Relaxed structures: Pmn21 WTe2(001) on I41/amd YSi2(101)

7 cells of WTe2(001) on 5 of YSi2(101), with [1-20] along [1-5-1]; the film is strained by +1.9% and −4.6% in the plane and +1.6% along its normal. The learned potential PET-MAD placed the film on the substrate, for up to three pairs of terminations. DFT then relaxed up to 6 Å on each side of the interface, with the rest of the substrate held and the rest of the film rigid, and the same atoms of each slab alone.

The interface (80 Si, 56 Te, 28 W and 40 Y atoms), relaxed in r2SCAN+rVV10:
204
Lattice="-9.8818 -7.5596 0 9.8818 -7.5596 0 0 0 40.96" pbc="T T F"
Y -7.909 -7.817 6.632
Y -3.956 -7.817 6.632
Y -0.003 -7.817 6.632
Y 3.949 -7.817 6.632
Y 7.902 -7.817 6.632
Si -0.006 -13.266 6.884
Si -5.935 -5.706 6.884
Si -1.983 -5.706 6.884
Si 1.97 -5.706 6.884
Si 5.923 -5.706 6.884
Si -3.953 -10.892 7.356
Si 0 -10.892 7.356
Si 3.953 -10.892 7.356
Si -1.976 -3.333 7.356
Si 1.977 -3.332 7.356
Si -5.928 -9.666 7.845
Si -1.975 -9.666 7.845
Si 1.978 -9.666 7.845
Si 5.93 -9.666 7.845
Si 0.001 -2.106 7.845
Si 0 -14.877 8.627
Si -5.929 -7.317 8.627
Si -1.977 -7.317 8.627
Si 1.976 -7.317 8.627
Si 5.929 -7.317 8.627
Y -1.978 -12.495 9.151
Y 1.974 -12.495 9.151
Y -3.955 -4.936 9.151
Y -0.002 -4.936 9.151
Y 3.951 -4.936 9.151
Y -7.906 -9.04 10.159
Y -3.954 -9.04 10.159
Y -0.001 -9.04 10.159
Y 3.952 -9.04 10.159
Y 7.905 -9.04 10.159
Si 0.002 -14.183 10.82
Si -5.927 -6.624 10.82
Si -1.975 -6.624 10.82
Si 1.978 -6.624 10.82
Si 5.931 -6.624 10.82
Si -3.953 -11.896 11.4
Si 0 -11.896 11.4
Si 3.953 -11.896 11.4
Si -1.976 -4.336 11.4
Si 1.976 -4.336 11.4
Si -1.976 -10.688 11.728
Si 1.976 -10.688 11.728
Si -3.953 -3.128 11.728
Si 0 -3.128 11.728
Si 3.953 -3.128 11.728
Si -5.929 -8.374 12.354
Si -1.976 -8.374 12.354
Si 1.976 -8.374 12.354
Si 5.929 -8.374 12.354
Si 0 -0.815 12.354
Y -1.976 -13.569 12.995
Y 1.976 -13.569 12.995
Y -3.953 -6.009 12.995
Y 0 -6.01 12.995
Y 3.953 -6.01 12.995
Y -3.953 -10.048 13.948
Y 0 -10.048 13.948
Y 3.953 -10.048 13.948
Y -1.976 -2.488 13.948
Y 1.976 -2.488 13.948
Si -5.929 -7.683 14.589
Si -1.976 -7.683 14.589
Si 1.976 -7.683 14.589
Si 5.929 -7.683 14.589
Si 0 -0.123 14.589
Si 0 -12.929 15.216
Si -5.929 -5.37 15.216
Si -1.976 -5.37 15.216
Si 1.976 -5.37 15.216
Si 5.929 -5.37 15.216
Si -1.977 -11.739 15.544
Si 1.981 -11.726 15.56
Si -3.955 -4.171 15.57
Si -0.002 -4.17 15.552
Si 3.953 -4.171 15.557
Si -5.928 -9.42 16.149
Si -1.977 -9.435 16.124
Si 0.005 -1.863 16.139
Si 1.987 -9.411 16.151
Si 5.922 -9.415 16.152
Y -7.901 -7.009 16.814
Y -3.953 -7.027 16.802
Y -0.002 -7.023 16.788
Y 3.949 -6.999 16.822
Y 7.906 -7.026 16.799
Y 0.013 -11.095 17.746
Y -3.945 -11.084 17.764
Y 3.943 -11.085 17.787
Y -1.988 -3.524 17.77
Y 1.985 -3.529 17.759
Si -1.96 -8.752 18.341
Si -5.938 -8.728 18.383
Si 1.981 -8.72 18.388
Si 5.888 -8.734 18.388
Si 0.025 -1.175 18.366
Si -5.921 -6.446 19.116
Si -1.999 -6.439 19.102
Si 1.97 -6.433 19.141
Si 0.032 -14.017 19.161
Si 5.914 -6.437 19.15
Si -1.959 -12.764 19.44
Si -0.02 -5.201 19.413
Si 1.995 -12.778 19.607
Si -3.961 -5.21 19.629
Si 3.943 -5.197 19.596
Si -5.92 -10.408 20.05
Si -1.903 -10.441 20.018
Si 1.961 -10.392 20.033
Si 0.03 -2.871 20.013
Si 5.913 -10.394 20.088
Y -3.871 -8.346 20.508
Y 7.903 -8.262 20.455
Y -0.054 -8.223 20.527
Y -7.905 -8.306 20.654
Y 3.931 -8.208 20.68
Te 3.181 -11.707 22.927
Te -5.43 -7.273 22.945
Te 7.364 -6.249 22.928
Te 0.338 -5.134 22.897
Te -4.003 -10.594 23.03
Te 1.648 -8.45 23.12
Te -1.26 -1.932 23.175
Te -0.342 -11.147 23.503
Te -3.182 -4.629 23.491
Te -1.871 -7.878 23.585
Te -8.873 -6.829 23.599
Te 3.84 -5.774 23.598
Te 2.402 -2.38 23.58
Te 5.16 -8.884 23.688
W -5.224 -9.062 24.942
W 1.978 -10.468 24.962
W 7.382 -7.942 25.045
W 0.354 -6.846 24.986
W -6.615 -5.968 24.978
W 6.13 -4.999 24.964
W -0.903 -3.939 24.973
W -2.398 -10.197 25.134
W 1.787 -4.605 25.138
W -1.051 -13.267 25.154
W 4.646 -11.194 25.154
W -3.94 -6.664 25.154
W 0.317 -1.461 25.246
W 3.041 -7.856 25.301
Te -0.121 -9.218 26.439
Te 4.079 -3.776 26.493
Te -2.979 -2.731 26.511
Te 1.199 -12.474 26.604
Te -7.279 -8.142 26.591
Te -1.663 -5.961 26.649
Te 5.357 -7.034 26.682
Te -3.63 -8.663 27.048
Te -2.288 -11.94 27.176
Te 3.389 -9.802 27.169
Te 8.983 -7.562 27.178
Te 1.86 -6.415 27.209
Te -5.136 -5.417 27.202
Te 0.543 -3.305 27.191
Te 0.708 -10.733 30.251
Te -6.35 -9.653 30.251
Te 6.355 -8.573 30.251
Te -0.703 -7.494 30.251
Te -7.762 -6.414 30.251
Te 4.944 -5.334 30.251
Te -2.115 -4.254 30.251
Te -1.43 -13.45 30.849
Te 4.216 -11.291 30.849
Te -2.842 -10.211 30.849
Te 2.805 -8.051 30.849
Te -4.254 -6.971 30.849
Te 1.393 -4.811 30.849
Te -0.019 -1.571 30.849
W 1.937 -12.117 32.243
W -5.122 -11.037 32.243
W 0.525 -8.877 32.243
W -6.534 -7.797 32.243
W 6.172 -6.717 32.243
W -0.887 -5.637 32.243
W -2.298 -2.397 32.243
W 0.63 -14.491 32.459
W -0.782 -11.251 32.459
W 4.865 -9.091 32.459
W -2.194 -8.011 32.459
W 3.453 -5.851 32.459
W -3.605 -4.771 32.459
W 2.042 -2.611 32.459
Te -3.057 -12.078 33.86
Te 2.59 -9.918 33.86
Te -4.468 -8.838 33.86
Te 8.237 -7.758 33.86
Te 1.178 -6.678 33.86
Te -5.88 -5.598 33.86
Te -0.233 -3.439 33.86
Te 0.449 -12.634 34.452
Te -0.963 -9.395 34.452
Te -8.021 -8.315 34.452
Te 4.684 -7.235 34.452
Te -2.374 -6.155 34.452
Te 3.272 -3.995 34.452
Te -3.786 -2.915 34.452

The strained slab of Pmn21 WTe2(001) alone (56 Te and 28 W atoms), relaxed in r2SCAN+rVV10:
84
Lattice="-9.8818 -7.5596 0 9.8818 -7.5596 0 0 0 25.6" pbc="T T F"
Te 3.252 -11.681 7.087
Te -3.808 -10.601 7.089
Te 1.843 -8.44 7.084
Te -5.219 -7.36 7.083
Te 7.482 -6.28 7.088
Te 0.429 -5.201 7.088
Te -0.984 -1.96 7.086
Te -0.242 -11.132 7.684
Te 5.408 -8.972 7.684
Te -1.649 -7.897 7.683
Te -8.711 -6.814 7.686
Te 3.995 -5.731 7.687
Te -3.063 -4.651 7.681
Te 2.583 -2.491 7.685
W 2.021 -10.297 9.063
W -5.039 -9.21 9.062
W 7.668 -8.137 9.063
W 0.614 -7.064 9.062
W -6.447 -5.983 9.063
W 6.254 -4.9 9.068
W -0.805 -3.816 9.064
W -0.909 -13.307 9.29
W 4.738 -11.15 9.291
W -2.318 -10.077 9.292
W 3.331 -7.914 9.291
W -3.728 -6.83 9.287
W 1.912 -4.665 9.292
W 0.504 -1.433 9.291
Te 1.355 -12.477 10.657
Te -0.057 -9.238 10.659
Te -7.115 -8.157 10.661
Te 5.589 -7.079 10.664
Te -1.469 -5.999 10.658
Te 4.174 -3.833 10.661
Te -2.882 -2.758 10.661
Te -2.137 -11.93 11.276
Te 3.51 -9.77 11.273
Te -3.549 -8.688 11.271
Te 9.155 -7.609 11.272
Te 2.097 -6.529 11.271
Te -4.957 -5.45 11.271
Te 0.683 -3.29 11.276
Te 0.854 -10.764 14.341
Te -6.204 -9.684 14.341
Te 6.501 -8.604 14.341
Te -0.558 -7.524 14.341
Te -7.616 -6.444 14.341
Te 5.089 -5.364 14.341
Te -1.969 -4.284 14.341
Te -1.285 -13.481 14.939
Te 4.362 -11.321 14.939
Te -2.696 -10.241 14.939
Te 2.95 -8.082 14.939
Te -4.108 -7.002 14.939
Te 1.539 -4.842 14.939
Te 0.127 -1.602 14.939
W 2.082 -12.147 16.333
W -4.976 -11.067 16.333
W 0.671 -8.907 16.333
W -6.388 -7.827 16.333
W 6.317 -6.748 16.333
W -0.741 -5.668 16.333
W -2.153 -2.428 16.333
W 0.776 -14.521 16.549
W -0.636 -11.282 16.549
W 5.011 -9.122 16.549
W -2.048 -8.042 16.549
W 3.599 -5.882 16.549
W -3.459 -4.802 16.549
W 2.187 -2.642 16.549
Te -2.911 -12.109 17.95
Te 2.736 -9.949 17.95
Te -4.322 -8.869 17.95
Te 8.383 -7.789 17.95
Te 1.324 -6.709 17.95
Te -5.734 -5.629 17.95
Te -0.087 -3.469 17.95
Te 0.595 -12.665 18.542
Te -0.817 -9.425 18.542
Te -7.875 -8.345 18.542
Te 4.83 -7.265 18.542
Te -2.229 -6.186 18.542
Te 3.418 -4.026 18.542
Te -3.64 -2.946 18.542

The interface (80 Si, 56 Te, 28 W and 40 Y atoms), relaxed in r2SCAN+rVV10:
204
Lattice="-9.8818 -7.5596 0 9.8818 -7.5596 0 0 0 43.2" pbc="T T F"
Si -3.951 -9.612 7.52
Si 0.002 -9.612 7.52
Si 3.954 -9.612 7.52
Si -1.975 -2.053 7.52
Si 1.978 -2.053 7.52
Si -5.925 -8.411 7.879
Si -1.973 -8.411 7.879
Si 1.98 -8.411 7.879
Si 5.933 -8.411 7.879
Si 0.004 -0.851 7.879
Si -0.008 -13.643 8.389
Si -5.937 -6.083 8.389
Si -1.984 -6.083 8.389
Si 1.969 -6.083 8.389
Si 5.921 -6.083 8.389
Y -1.98 -11.409 9.044
Y 1.972 -11.409 9.044
Y -3.957 -3.85 9.044
Y -0.004 -3.85 9.044
Y 3.949 -3.85 9.044
Y -7.905 -7.833 10.101
Y -3.953 -7.833 10.101
Y 0 -7.833 10.101
Y 3.953 -7.833 10.101
Y 7.905 -7.833 10.101
Si 0.001 -13.159 10.672
Si -5.929 -5.6 10.672
Si -1.976 -5.6 10.672
Si 1.977 -5.6 10.672
Si 5.93 -5.6 10.672
Si -3.953 -10.859 11.307
Si 0 -10.859 11.307
Si 3.953 -10.859 11.307
Si -1.976 -3.3 11.307
Si 1.976 -3.3 11.307
Si -5.929 -9.629 11.623
Si -1.976 -9.629 11.623
Si 1.976 -9.629 11.623
Si 5.929 -9.629 11.623
Si 0 -2.069 11.623
Si 0.003 -14.891 12.278
Si -5.926 -7.331 12.278
Si -1.973 -7.331 12.278
Si 1.979 -7.331 12.278
Si 5.932 -7.332 12.278
Y -1.976 -12.536 12.908
Y 1.976 -12.536 12.908
Y -3.953 -4.976 12.908
Y 0 -4.976 12.908
Y 3.953 -4.976 12.908
Y -7.905 -9.014 13.862
Y -3.953 -9.014 13.862
Y 0 -9.014 13.862
Y 3.953 -9.014 13.862
Y 7.905 -9.014 13.862
Si 0 -14.209 14.502
Si -5.929 -6.649 14.502
Si -1.976 -6.649 14.502
Si 1.976 -6.649 14.502
Si 5.929 -6.649 14.502
Si -3.953 -11.896 15.129
Si 0 -11.896 15.129
Si 3.953 -11.896 15.129
Si -1.976 -4.336 15.129
Si 1.976 -4.336 15.129
Si -1.976 -10.688 15.456
Si 1.976 -10.688 15.456
Si -3.953 -3.128 15.456
Si 0 -3.128 15.456
Si 3.953 -3.128 15.456
Si -5.929 -8.374 16.082
Si -1.976 -8.374 16.082
Si 1.976 -8.374 16.082
Si 5.929 -8.374 16.082
Si 0 -0.815 16.082
Y -1.98 -13.501 16.762
Y 1.981 -13.5 16.757
Y -3.941 -5.923 16.758
Y 0 -5.925 16.762
Y 3.953 -5.936 16.76
Y -3.956 -10.112 17.664
Y -0.013 -10.117 17.66
Y 3.977 -10.12 17.665
Y 1.96 -2.559 17.669
Y -1.958 -2.531 17.689
Si 1.976 -7.651 18.271
Si 5.935 -7.664 18.287
Si -5.915 -7.649 18.27
Si -1.974 -7.646 18.279
Si 0.005 -0.111 18.281
Si -0.036 -12.956 19.049
Si -5.896 -5.365 19.035
Si -1.947 -5.386 19.08
Si 1.94 -5.39 19.061
Si 5.911 -5.384 19.05
Si 1.96 -11.779 19.42
Si -1.991 -11.71 19.434
Si -3.91 -4.164 19.478
Si 3.913 -4.21 19.493
Si -0.004 -4.16 19.568
Si 1.955 -9.441 19.742
Si -5.959 -9.424 19.772
Si -1.979 -9.371 19.849
Si 5.966 -9.382 19.857
Si -0.009 -1.825 19.858
Y -7.894 -7.21 20.396
Y -3.955 -7.218 20.436
Y 0.009 -7.243 20.433
Y 3.939 -7.245 20.426
Y 7.884 -7.197 20.477
Y 3.924 -10.807 21.41
Y -3.95 -10.76 21.467
Y -0.034 -10.77 21.567
Y 1.953 -3.168 21.742
Y -1.995 -3.141 21.761
Si -5.94 -8.71 21.944
Si 1.99 -8.729 21.961
Si 0.057 -1.028 22.02
Si 5.849 -8.688 22.093
Si -1.975 -8.649 22.094
Te 0.273 -4.807 24.207
Te 3.109 -11.358 24.346
Te -5.363 -6.863 24.306
Te 7.337 -5.872 24.25
Te -4.032 -10.277 24.479
Te -1.347 -1.608 24.534
Te 1.559 -8.075 24.629
Te -0.347 -10.794 24.895
Te -3.211 -4.275 24.89
Te 2.387 -2.075 24.917
Te 0.973 -14.037 24.97
Te 3.796 -5.417 24.98
Te 5.146 -8.524 25.102
Te -1.915 -7.521 25.091
W -5.257 -8.692 26.286
W 1.943 -10.103 26.388
W 7.365 -7.598 26.385
W 0.3 -6.484 26.407
W -6.646 -5.624 26.357
W 6.108 -4.679 26.355
W -0.932 -3.591 26.36
W -1.088 -12.902 26.52
W -2.406 -9.862 26.538
W 1.745 -4.243 26.516
W 4.612 -10.816 26.559
W -3.987 -6.301 26.564
W 0.312 -1.16 26.564
W 3.057 -7.553 26.722
Te -0.15 -8.864 27.869
Te -7.31 -7.816 27.931
Te 4.051 -3.42 27.863
Te -2.998 -2.37 27.902
Te 1.162 -12.142 27.995
Te 5.367 -6.707 28.077
Te -1.703 -5.601 28.066
Te -3.687 -8.323 28.43
Te 8.983 -7.234 28.503
Te -2.316 -11.612 28.571
Te 3.365 -9.468 28.607
Te 1.861 -6.059 28.59
Te -5.189 -5.063 28.6
Te 0.511 -2.949 28.567
Te 0.644 -10.419 31.637
Te -6.415 -9.339 31.637
Te 6.29 -8.259 31.637
Te -0.768 -7.179 31.637
Te -7.827 -6.099 31.637
Te 4.879 -5.019 31.637
Te -2.18 -3.94 31.637
Te -1.495 -13.136 32.234
Te 4.152 -10.976 32.234
Te -2.907 -9.896 32.234
Te 2.74 -7.737 32.234
Te -4.319 -6.657 32.234
Te 1.328 -4.497 32.234
Te -0.083 -1.257 32.234
W 1.872 -11.802 33.628
W -5.187 -10.722 33.628
W 0.46 -8.563 33.628
W -6.598 -7.483 33.628
W 6.107 -6.403 33.628
W -0.952 -5.323 33.628
W -2.363 -2.083 33.628
W 0.565 -14.177 33.844
W -0.847 -10.937 33.844
W 4.8 -8.777 33.844
W -2.258 -7.697 33.844
W 3.388 -5.537 33.844
W -3.67 -4.457 33.844
W 1.977 -2.297 33.844
Te -3.121 -11.764 35.245
Te 2.525 -9.604 35.245
Te -4.533 -8.524 35.245
Te 8.172 -7.444 35.245
Te 1.114 -6.364 35.245
Te -5.945 -5.284 35.245
Te -0.298 -3.124 35.245
Te 0.384 -12.32 35.838
Te 6.031 -10.16 35.838
Te -1.027 -9.08 35.838
Te -8.086 -8.001 35.838
Te 4.619 -6.921 35.838
Te -2.439 -5.841 35.838
Te 3.208 -3.681 35.838

The interface (80 Si, 56 Te, 28 W and 40 Y atoms), relaxed in r2SCAN+rVV10:
204
Lattice="-9.8818 -7.5596 0 9.8818 -7.5596 0 0 0 43.2" pbc="T T F"
Si -0.001 -13.759 7.421
Si -5.93 -6.199 7.421
Si -1.977 -6.199 7.421
Si 1.975 -6.199 7.421
Si 5.928 -6.199 7.421
Y -1.979 -11.682 8.127
Y 1.974 -11.682 8.127
Y -3.955 -4.123 8.127
Y -0.003 -4.123 8.127
Y 3.95 -4.123 8.127
Y -7.907 -7.813 8.997
Y -3.954 -7.813 8.997
Y -0.002 -7.813 8.997
Y 3.951 -7.813 8.997
Y 7.904 -7.813 8.997
Si -0.002 -13.168 9.66
Si -5.931 -5.609 9.66
Si -1.978 -5.609 9.66
Si 1.975 -5.609 9.66
Si 5.927 -5.609 9.66
Si -3.953 -10.838 10.192
Si 0 -10.838 10.192
Si 3.953 -10.838 10.192
Si -1.976 -3.278 10.192
Si 1.976 -3.278 10.192
Si -5.928 -9.617 10.471
Si -1.975 -9.616 10.471
Si 1.977 -9.617 10.471
Si 5.93 -9.617 10.471
Si 0.001 -2.057 10.471
Si 0 -14.914 11.198
Si -5.929 -7.355 11.198
Si -1.976 -7.355 11.198
Si 1.977 -7.355 11.198
Si 5.929 -7.355 11.198
Y -1.978 -12.495 11.843
Y 1.975 -12.495 11.843
Y -3.954 -4.936 11.843
Y -0.002 -4.936 11.843
Y 3.951 -4.936 11.843
Y -7.905 -9.014 12.756
Y -3.953 -9.014 12.756
Y 0 -9.014 12.756
Y 3.953 -9.014 12.756
Y 7.905 -9.014 12.756
Si 0 -14.209 13.396
Si -5.929 -6.649 13.396
Si -1.976 -6.649 13.396
Si 1.976 -6.649 13.396
Si 5.929 -6.649 13.396
Si -3.953 -11.896 14.023
Si 0 -11.896 14.023
Si 3.953 -11.896 14.023
Si -1.976 -4.336 14.023
Si 1.976 -4.336 14.023
Si -1.976 -10.688 14.35
Si 1.976 -10.688 14.35
Si -3.953 -3.128 14.35
Si 0 -3.128 14.35
Si 3.953 -3.128 14.35
Si -5.929 -8.374 14.977
Si -1.976 -8.374 14.977
Si 1.976 -8.374 14.977
Si 5.929 -8.374 14.977
Si 0 -0.815 14.977
Y -1.976 -13.569 15.617
Y 1.976 -13.569 15.617
Y -3.953 -6.009 15.617
Y 0 -6.01 15.617
Y 3.953 -6.01 15.617
Y -3.953 -10.048 16.571
Y 0 -10.048 16.571
Y 3.953 -10.048 16.571
Y -1.976 -2.488 16.571
Y 1.976 -2.488 16.571
Si -5.93 -7.709 17.206
Si -1.977 -7.704 17.206
Si 1.968 -7.709 17.206
Si 5.929 -7.705 17.203
Si 0 -0.147 17.207
Si -0.005 -12.963 17.866
Si -5.94 -5.407 17.864
Si -1.978 -5.401 17.86
Si 1.978 -5.408 17.866
Si 5.933 -5.403 17.861
Si -1.978 -11.759 18.23
Si 1.967 -11.759 18.216
Si -3.959 -4.209 18.209
Si 0.001 -4.203 18.211
Si 3.956 -4.207 18.221
Si -5.93 -9.452 18.788
Si 5.931 -9.455 18.776
Si -1.973 -9.438 18.791
Si 1.966 -9.449 18.797
Si -0.005 -1.889 18.789
Y 3.947 -7.257 19.329
Y -7.912 -7.242 19.341
Y -3.964 -7.233 19.332
Y 7.901 -7.231 19.343
Y -0.001 -7.221 19.35
Y -3.949 -11.152 20.422
Y -0.002 -11.157 20.43
Y 3.956 -11.165 20.41
Y -1.978 -3.612 20.397
Y 1.965 -3.601 20.411
Si -5.936 -8.968 21.098
Si -1.984 -8.951 21.099
Si 1.975 -8.97 21.114
Si 5.926 -8.977 21.088
Si -0.012 -1.407 21.106
Si -0.021 -14.215 21.581
Si -5.935 -6.671 21.62
Si 1.961 -6.673 21.649
Si 5.938 -6.673 21.569
Si -1.981 -6.636 21.571
Si 3.945 -5.44 21.803
Si 1.978 -12.987 21.878
Si -3.969 -5.436 21.921
Si -1.989 -13.002 21.984
Si -0.009 -5.417 21.956
Te 0.15 -11.16 24.872
Te 5.793 -8.998 24.903
Te -1.248 -7.931 24.89
Te -8.329 -6.878 24.903
Te -2.642 -4.653 24.913
Te 2.955 -2.534 24.908
Te 4.368 -5.763 24.958
Te 3.725 -11.699 25.481
Te -3.355 -10.623 25.494
Te 2.306 -8.453 25.49
Te -4.753 -7.385 25.484
Te 7.937 -6.292 25.518
Te 0.89 -5.202 25.534
Te -0.526 -1.978 25.517
W 0.338 -13.02 26.853
W -1.079 -9.791 26.866
W -8.143 -8.713 26.902
W 4.567 -7.631 26.899
W -2.484 -6.543 26.862
W 3.151 -4.366 26.908
W -3.904 -3.295 26.879
W 1.638 -10.634 27.085
W -5.425 -9.544 27.109
W 7.275 -8.462 27.119
W 0.23 -7.399 27.105
W -6.826 -6.325 27.096
W 5.874 -5.232 27.134
W -1.18 -4.159 27.139
Te -1.731 -11.959 28.47
Te 3.893 -9.807 28.477
Te -3.151 -8.715 28.462
Te 9.545 -7.627 28.479
Te 2.486 -6.565 28.495
Te -4.562 -5.486 28.458
Te 1.079 -3.317 28.514
Te 1.821 -12.493 29.066
Te 0.408 -9.263 29.075
Te -6.649 -8.162 29.096
Te 6.042 -7.093 29.111
Te -1.013 -6.032 29.096
Te 4.646 -3.837 29.105
Te -2.432 -2.769 29.101
Te -1.076 -13.58 32.158
Te 4.571 -11.42 32.158
Te -2.487 -10.34 32.158
Te 3.159 -8.18 32.158
Te -3.899 -7.1 32.158
Te 1.748 -4.94 32.158
Te 0.336 -1.7 32.158
Te 1.021 -10.897 32.756
Te -6.038 -9.817 32.756
Te 6.667 -8.737 32.756
Te -0.391 -7.657 32.756
Te -7.45 -6.577 32.756
Te 5.256 -5.497 32.756
Te -1.803 -4.418 32.756
W 0.153 -14.963 34.15
W -1.259 -11.723 34.15
W 4.388 -9.563 34.15
W -2.671 -8.483 34.15
W 2.976 -6.324 34.15
W -4.083 -5.244 34.15
W 1.564 -3.084 34.15
W 3.081 -11.938 34.366
W -3.978 -10.857 34.366
W 1.669 -8.698 34.366
W -5.389 -7.618 34.366
W 7.316 -6.538 34.366
W 0.257 -5.458 34.366
W -1.154 -2.218 34.366
Te 0.806 -12.765 35.767
Te -0.606 -9.525 35.767
Te -7.664 -8.445 35.767
Te 5.041 -7.365 35.767
Te -2.017 -6.285 35.767
Te 3.629 -4.125 35.767
Te -3.429 -3.045 35.767
Te -2.747 -12.241 36.359
Te 2.9 -10.081 36.359
Te -4.158 -9.001 36.359
Te 8.547 -7.921 36.359
Te 1.488 -6.841 36.359
Te -5.57 -5.761 36.359
Te 0.077 -3.601 36.359
